Relaxed structures: Tl2ZnF4

Films of Tl2ZnF4 with (001) faces were cut to different thicknesses. Each has the bulk's composition, and bare surfaces. Indices refer to the conventional cell of the ordered crystal (I4/mmm). The in-plane lattice was held at the bulk's, and all atoms relaxed.

Tl2ZnF4 (I4/mmm), relaxed in PBEsol (our DFT code):
{"group": "I4/mmm", "cell": {"a": 4.102, "c": 13.791}, "sites": [["F", "4c", 0, 0.5, 0], ["F", "4e", 0, 0, 0.1448], ["Tl", "4e", 0, 0, 0.3521], ["Zn", "2a", 0, 0, 0]]}

Tl2ZnF4 (I4/mmm), relaxed in LDA (CP2K):
{"group": "I4/mmm", "cell": {"a": 4.037, "c": 13.555}, "sites": [["F", "4c", 0, 0.5, 0], ["F", "4e", 0, 0, 0.1466], ["Tl", "4e", 0, 0, 0.3506], ["Zn", "2a", 0, 0, 0]]}

The (001) surface of Tl2ZnF4 (I4/mmm), 6.9 Å film, relaxed in HSE06 (our DFT code):
7
Lattice="4.1474 0 0 0 4.1474 0 0 0 17.0799" pbc="T T F"
Tl 0 0 6.455
F 2.074 2.074 6.563
F 2.074 0 8.54
F 0 2.074 8.54
Zn 2.074 2.074 8.54
F 2.074 2.074 10.517
Tl 0 0 10.625

The (001) surface of Tl2ZnF4 (I4/mmm), 6.9 Å film, relaxed in PBEsol (our DFT code):
7
Lattice="4.1023 0 0 0 4.1023 0 0 0 17.0799" pbc="T T F"
Tl 0 0 6.518
F 2.051 2.051 6.566
F 2.051 0 8.54
F 0 2.051 8.54
Zn 2.051 2.051 8.54
F 2.051 2.051 10.513
Tl 0 0 10.562

The (001) surface of Tl2ZnF4 (I4/mmm), 6.9 Å film, relaxed in r2SCAN (our DFT code):
7
Lattice="4.0994 0 0 0 4.0994 0 0 0 17.0799" pbc="T T F"
Tl 0 0 6.482
F 2.05 2.05 6.57
F 2.05 0 8.54
F 0 2.05 8.54
Zn 2.05 2.05 8.54
F 2.05 2.05 10.51
Tl 0 0 10.597

The (001) surface of Tl2ZnF4 (I4/mmm), 6.9 Å film, relaxed in LDA (CP2K):
7
Lattice="4.0374 0 0 0 4.0374 0 0 0 17.0799" pbc="T T F"
Tl 0 0 6.53
F 2.019 2.019 6.58
F 2.019 0 8.54
F 0 2.019 8.54
Zn 2.019 2.019 8.54
Tl 0 0 10.549
F 2.019 2.019 10.5

The (001) surface of Tl2ZnF4 (I4/mmm), 13.8 Å film, relaxed in HSE06 (our DFT code):
14
Lattice="4.1474 0 0 0 4.1474 0 0 0 23.9755" pbc="T T F"
Tl 0 0 6.33
F 2.074 2.074 6.438
F 2.074 0 8.412
F 0 2.074 8.412
Zn 2.074 2.074 8.415
F 2.074 2.074 10.413
Tl 0 0 10.502
Tl 2.074 2.074 13.474
F 0 0 13.563
Zn 0 0 15.561
F 2.074 0 15.563
F 0 2.074 15.563
F 0 0 17.537
Tl 2.074 2.074 17.645

The (001) surface of Tl2ZnF4 (I4/mmm), 13.8 Å film, relaxed in PBEsol (our DFT code):
14
Lattice="4.1023 0 0 0 4.1023 0 0 0 23.9755" pbc="T T F"
Tl 0 0 6.523
F 2.051 2.051 6.566
F 2.051 0 8.541
F 0 2.051 8.541
Zn 2.051 2.051 8.537
F 2.051 2.051 10.538
Tl 0 0 10.585
F 0 0 13.437
Tl 2.051 2.051 13.39
Zn 0 0 15.438
F 2.051 0 15.435
F 0 2.051 15.435
F 0 0 17.409
Tl 2.051 2.051 17.453

The (001) surface of Tl2ZnF4 (I4/mmm), 13.8 Å film, relaxed in r2SCAN (our DFT code):
14
Lattice="4.0994 0 0 0 4.0994 0 0 0 23.9755" pbc="T T F"
Tl 0 0 6.444
F 2.05 2.05 6.529
F 2.05 0 8.498
F 0 2.05 8.498
Zn 2.05 2.05 8.497
F 2.05 2.05 10.494
Tl 0 0 10.571
Tl 2.05 2.05 13.404
F 0 0 13.482
Zn 0 0 15.478
F 2.05 0 15.478
F 0 2.05 15.478
F 0 0 17.447
Tl 2.05 2.05 17.531

The (001) surface of Tl2ZnF4 (I4/mmm), 13.8 Å film, relaxed in LDA (CP2K):
14
Lattice="4.0374 0 0 0 4.0374 0 0 0 23.9755" pbc="T T F"
Tl 0 0 6.586
F 2.019 2.019 6.629
F 2.019 0 8.591
F 0 2.019 8.591
Zn 2.019 2.019 8.589
Tl 0 0 10.625
F 2.019 2.019 10.581
F 0 0 13.394
Tl 2.019 2.019 13.351
Zn 0 0 15.386
F 2.019 0 15.385
F 0 2.019 15.385
F 0 0 17.346
Tl 2.019 2.019 17.39

The (001) surface of Tl2ZnF4 (I4/mmm), 20.7 Å film, relaxed in HSE06 (our DFT code):
21
Lattice="4.1474 0 0 0 4.1474 0 0 0 30.871" pbc="T T F"
Tl 0 0 6.211
F 2.074 2.074 6.319
F 2.074 0 8.293
F 0 2.074 8.293
Zn 2.074 2.074 8.295
F 2.074 2.074 10.293
Tl 0 0 10.383
Tl 2.074 2.074 13.349
F 0 0 13.439
Zn 0 0 15.436
F 2.074 0 15.436
F 0 2.074 15.436
F 0 0 17.432
Tl 2.074 2.074 17.522
Tl 0 0 20.488
F 2.074 2.074 20.578
F 2.074 0 22.578
F 0 2.074 22.578
Zn 2.074 2.074 22.576
F 2.074 2.074 24.552
Tl 0 0 24.66

The (001) surface of Tl2ZnF4 (I4/mmm), 20.7 Å film, relaxed in PBEsol (our DFT code):
21
Lattice="4.1023 0 0 0 4.1023 0 0 0 30.871" pbc="T T F"
Tl 0 0 6.518
F 2.051 2.051 6.562
F 2.051 0 8.537
F 0 2.051 8.537
Zn 2.051 2.051 8.534
F 2.051 2.051 10.534
Tl 0 0 10.581
F 0 0 13.438
Tl 2.051 2.051 13.395
Zn 0 0 15.436
F 2.051 0 15.436
F 0 2.051 15.436
F 0 0 17.433
Tl 2.051 2.051 17.477
Tl 0 0 20.29
F 2.051 2.051 20.337
F 2.051 0 22.334
F 0 2.051 22.334
Zn 2.051 2.051 22.337
F 2.051 2.051 24.309
Tl 0 0 24.353

The (001) surface of Tl2ZnF4 (I4/mmm), 20.7 Å film, relaxed in r2SCAN (our DFT code):
21
Lattice="4.0994 0 0 0 4.0994 0 0 0 30.871" pbc="T T F"
Tl 0 0 6.403
F 2.05 2.05 6.488
F 2.05 0 8.457
F 0 2.05 8.457
Zn 2.05 2.05 8.456
Tl 0 0 10.529
F 2.05 2.05 10.452
F 0 0 13.442
Tl 2.05 2.05 13.366
Zn 0 0 15.436
F 2.05 0 15.436
F 0 2.05 15.436
F 0 0 17.429
Tl 2.05 2.05 17.505
Tl 0 0 20.342
F 2.05 2.05 20.419
F 2.05 0 22.414
F 0 2.05 22.414
Zn 2.05 2.05 22.415
F 2.05 2.05 24.383
Tl 0 0 24.468

The (001) surface of Tl2ZnF4 (I4/mmm), 20.7 Å film, relaxed in LDA (CP2K):
21
Lattice="4.0374 0 0 0 4.0374 0 0 0 30.871" pbc="T T F"
Tl 0 0 6.681
F 2.019 2.019 6.719
F 2.019 0 8.683
F 0 2.019 8.683
Zn 2.019 2.019 8.677
Tl 0 0 10.708
F 2.019 2.019 10.666
F 0 0 13.449
Tl 2.019 2.019 13.411
Zn 0 0 15.436
F 2.019 0 15.436
F 0 2.019 15.436
F 0 0 17.422
Tl 2.019 2.019 17.46
Tl 0 0 20.163
F 2.019 2.019 20.205
F 2.019 0 22.188
F 0 2.019 22.188
Zn 2.019 2.019 22.194
Tl 0 0 24.19
F 2.019 2.019 24.152
